Relaxed crystal structures

CaAuGaO4 (R3m), relaxed in r2SCAN:
{"group": "R3m", "cell": {"a": 3.451, "c": 24.955}, "sites": [["Ca", "3a", 0, 0, 0], ["Au", "3a", 0, 0, 0.4408], ["Ga", "3a", 0, 0, 0.2225], ["O", "3a", 0, 0, 0.1415], ["O", "3a", 0, 0, 0.2972], ["O", "3a", 0, 0, 0.7336], ["O", "3a", 0, 0, 0.8856]]}

CaAuGaO4 (Pnna), relaxed in r2SCAN:
{"group": "Pnna", "cell": {"a": 5.916, "b": 6.533, "c": 9.14}, "sites": [["Au", "4a", 0, 0, 0], ["Ga", "4d", 0.2748, 0.25, 0.25], ["Ca", "4c", 0.25, 0, 0.6125], ["O", "8e", 0.0341, 0.0544, 0.2139], ["O", "8e", 0.0816, -0.2864, 0.0645]]}

BaAuGaO4 (Pnna), relaxed in r2SCAN:
{"group": "Pnna", "cell": {"a": 6.573, "b": 7.159, "c": 8.863}, "sites": [["Au", "4a", 0, 0, 0], ["Ga", "4d", 0.2665, 0.25, 0.25], ["Ba", "4c", 0.25, 0, 0.6203], ["O", "8e", 0.0598, 0.0707, 0.2136], ["O", "8e", 0.0764, -0.2594, 0.0717]]}

CaAuGaO4 (P212121), relaxed in r2SCAN:
{"group": "P2_12_12_1", "cell": {"a": 5.155, "b": 9.993, "c": 7.234}, "sites": [["Ca", "4a", 0.7417, 0.0592, -0.0252], ["Au", "4a", 0.7513, 0.301, 0.2939], ["Ga", "4a", 0.2025, 0.1206, 0.2802], ["O", "4a", 0.5565, 0.122, 0.271], ["O", "4a", 0.0382, -0.0345, 0.1957], ["O", "4a", 0.0237, 0.2328, 0.1164], ["O", "4a", 0.0297, 0.1257, 0.5079]]}

CaAuGaO4 (C2/c), relaxed in r2SCAN:
{"group": "C2/c", "cell": {"a": 8.496, "b": 47.302, "c": 6.002, "beta": 133.81}, "sites": [["Au", "4a", 0, 0, 0], ["Au", "8f", 0.2532, 0.053, 0.4985], ["Au", "8f", 0.5206, 0.106, 0.5074], ["Ga", "8f", 0.2255, 0.1563, -0.027], ["Ga", "8f", 0.002, 0.2033, 0.0078], ["Ga", "4d", 0.25, 0.25, 0.5], ["Ca", "4e", 0, 0.5261, 0.25], ["Ca", "4e", 0, 0.9218, 0.25], ["Ca", "4e", 0, 0.1263, 0.25], ["Ca", "4e", 0, 0.3226, 0.25], ["Ca", "4e", 0, 0.726, 0.25], ["O", "8f", 0.1539, 0.0372, 0.1078], ["O", "8f", 0.7093, 0.0157, 0.8077], ["O", "8f", 0.3538, 0.0674, 0.8921], ["O", "8f", 0.7772, 0.0909, 0.1858], ["O", "8f", 0.5551, 0.148, 0.0877], ["O", "8f", 0.1929, 0.1188, 0.8142], ["O", "8f", 0.0036, 0.1624, 0.9921], ["O", "8f", 0.22, 0.1982, 0.9591], ["O", "8f", 0.2256, 0.2077, 0.4717], ["O", "8f", -0.0036, 0.2454, 0.4656]]}

CaAuGaO4 (P21/c), relaxed in r2SCAN:
{"group": "P2_1/c", "cell": {"a": 5.861, "b": 6.633, "c": 10.738, "beta": 122.11}, "sites": [["Ca", "4e", 0.1155, 0.0314, 0.381], ["Au", "2a", 0, 0, 0], ["Au", "2b", 0.5, 0, 0], ["Ga", "4e", 0.4954, 0.224, 0.7561], ["O", "4e", 0.147, 0.222, 0.5804], ["O", "4e", 0.1688, 0.6134, 0.7028], ["O", "4e", 0.3744, 0.5383, 0.2887], ["O", "4e", 0.4812, 0.7104, 0.0617]]}

CaAuGaO4 (Pna21), relaxed in r2SCAN:
{"group": "Pna2_1", "cell": {"a": 5.897, "b": 9.105, "c": 6.608}, "sites": [["Ca", "4a", 0.5087, -0.1363, 0.53], ["Au", "4a", -0.2652, -0.2507, 0.0153], ["Ga", "4a", -0.0184, -0.0028, 0.2946], ["O", "4a", -0.1783, -0.1859, 0.3004], ["O", "4a", -0.2549, -0.0404, -0.062], ["O", "4a", 0.1842, -0.0339, 0.0662], ["O", "4a", 0.166, -0.1788, -0.2686]]}

CaAuGaO4 (P21/c), relaxed in r2SCAN:
{"group": "P2_1/c", "cell": {"a": 5.818, "b": 9.726, "c": 6.165, "beta": 92.57}, "sites": [["Ca", "4e", 0.7614, 0.117, 0.519], ["Au", "2a", 0, 0, 0], ["Au", "2b", 0.5, 0, 0], ["Ga", "4e", 0.257, 0.2605, 0.2717], ["O", "4e", 0.1156, 0.0802, 0.2898], ["O", "4e", -0.0374, 0.182, -0.147], ["O", "4e", 0.4512, 0.2064, 0.039], ["O", "4e", 0.39, 0.0563, -0.2998]]}

CaAuAlO4 (P212121), relaxed in r2SCAN:
{"group": "P2_12_12_1", "cell": {"a": 5.057, "b": 9.923, "c": 7.238}, "sites": [["Ca", "4a", 0.7422, 0.0615, -0.0253], ["Au", "4a", 0.7465, 0.3015, 0.2983], ["Al", "4a", 0.1935, 0.1188, 0.2783], ["O", "4a", 0.5402, 0.1236, 0.2714], ["O", "4a", 0.0431, -0.0313, 0.195], ["O", "4a", 0.0269, 0.2311, 0.124], ["O", "4a", 0.0331, 0.1241, 0.4979]]}

CaAuAlO4 (P21/c), relaxed in r2SCAN:
{"group": "P2_1/c", "cell": {"a": 5.801, "b": 6.574, "c": 10.501, "beta": 121.83}, "sites": [["Ca", "4e", 0.1078, 0.0355, 0.3779], ["Au", "2a", 0, 0, 0], ["Au", "2b", 0.5, 0, 0], ["Al", "4e", 0.4988, 0.2212, 0.7576], ["O", "4e", 0.1573, 0.2236, 0.5886], ["O", "4e", 0.1694, 0.6279, 0.7032], ["O", "4e", 0.3963, 0.5373, 0.2869], ["O", "4e", 0.4827, 0.7094, 0.067]]}

CaAuGaO4 (C2/c), relaxed in r2SCAN:
{"group": "C2/c", "cell": {"a": 6.844, "b": 9.014, "c": 6.864, "beta": 119.33}, "sites": [["Ca", "4e", 0, 0.3448, 0.25], ["Au", "4a", 0, 0, 0], ["Ga", "4e", 0, 0.6929, 0.25], ["O", "8f", 0.1073, 0.209, 0.5864], ["O", "8f", 0.1982, 0.4439, 0.9551]]}
